Tetragonal V7InN2 from first principles

V7InN2 was built from Mn7InN2 (P4/mmm; itself a constructed crystal) by replacing Mn by V.

Method
Structure relaxed by PBEsol in the program GPAW. Also run on that structure: the hybrid HSE06 (VASP) and r2SCAN (VASP). Relaxed separately: the machine-learned potential MACE-MPA-0.

Computing times, on virtual CPUs of a shared Intel Xeon server
Method | k-points | One run
PBEsol (GPAW) | 8×8×4 | 3 min on 8 CPUs
r2SCAN (VASP) | 8×8×4 | not given
HSE06 (VASP) | 8×8×4 | not given
MACE-MPA-0 | n/a | under 1 s on 1 CPU
PBEsol+DMFT (w2dynamics) | 10×10×6 | not given
One run is the wall time to compute the 10-atom cell from scratch, at fixed geometry with those k-points, plus any analysis of its bands, orbitals and charges, which differs between methods. HSE06 (VASP) takes its exact exchange from every second k-point along each axis. DMFT's k-points and times are for primitive cells, which can have fewer atoms, and one run covers its bands and all the iterations of its loop.

A machine-learned potential finds that this structure, once disturbed, distorts and gains at least 8 meV per atom. In a related crystal, the density of states at E_F still moved on a denser k-mesh. HSE06 tends to make a metal's bands too wide and its moments too large, so a GGA is often nearer to measurement. The density of states is a broadened average over interpolated bands, and can be 20% or more from the value at the Fermi level itself.

Structure
The crystal is tetragonal (P4/mmm). Its primitive cell in POSCAR format:
V7InN2
1.0
4.037 0 0
0 4.037 0
0 0 7.5898
N V In
2 7 1
Direct
0 0 0.2514
0 0 0.7486
0 0 0
0 0 0.5
0.5 0.5 0
0 0.5 0.2188
0 0.5 0.7812
0.5 0 0.2188
0.5 0 0.7812
0.5 0.5 0.5

Properties
Property | Method and value
Formation energy (eV/atom) | PBEsol gives −0.545, MACE-MPA-0 gives −0.534
Volume per atom (Å³) | PBEsol gives 12.37, MACE-MPA-0 gives 12.73
Bulk modulus (GPa) | MACE-MPA-0 gives 199
Density of states at E_F (states/eV per atom) | PBEsol gives 1.13, HSE06 gives 0.44, r2SCAN gives 0.95

It has no band gap in PBEsol, and the states at the Fermi level are mainly V d. It has none in HSE06 either. Dynamical mean-field theory (PBEsol+DMFT in w2dynamics; U = 5.8 eV and J = 0.64 eV on V d; a static U of 6 eV on N p) describes the paramagnet at 600 K. Such results depend on U and J, and some true Mott insulators stay metals. The paramagnet is a Fermi liquid. It has a mass enhancement of 1.5 and no large unscreened d moment.

Stability
At 0 K, MACE-MPA-0 finds no imaginary vibration in a supercell of 40 atoms.